Relaxed surfaces of PdTe2 (P-3m1)

Miller indices refer to the conventional cell with roughly a = 4.0 Å, c = 5.2 Å. A slab's termination, or an adsorbate's site, needn't be the most stable one. Unless it was free, the lattice is the bulk crystal's, which may come from another functional.

A (0001) slab (3 Pd and 6 Te atoms), relaxed in r2SCAN+D4:
9
Lattice="4.0556 0 0 -2.0278 3.5123 0 0 0 27.368" pbc="T T F"
Te 2.028 1.171 7.171
Pd 0 0 8.54
Te 0 2.342 9.886
Te 2.028 1.171 12.316
Pd 0 0 13.684
Te 0 2.342 15.052
Te 2.028 1.171 17.482
Pd 0 0 18.827
Te 0 2.342 20.197
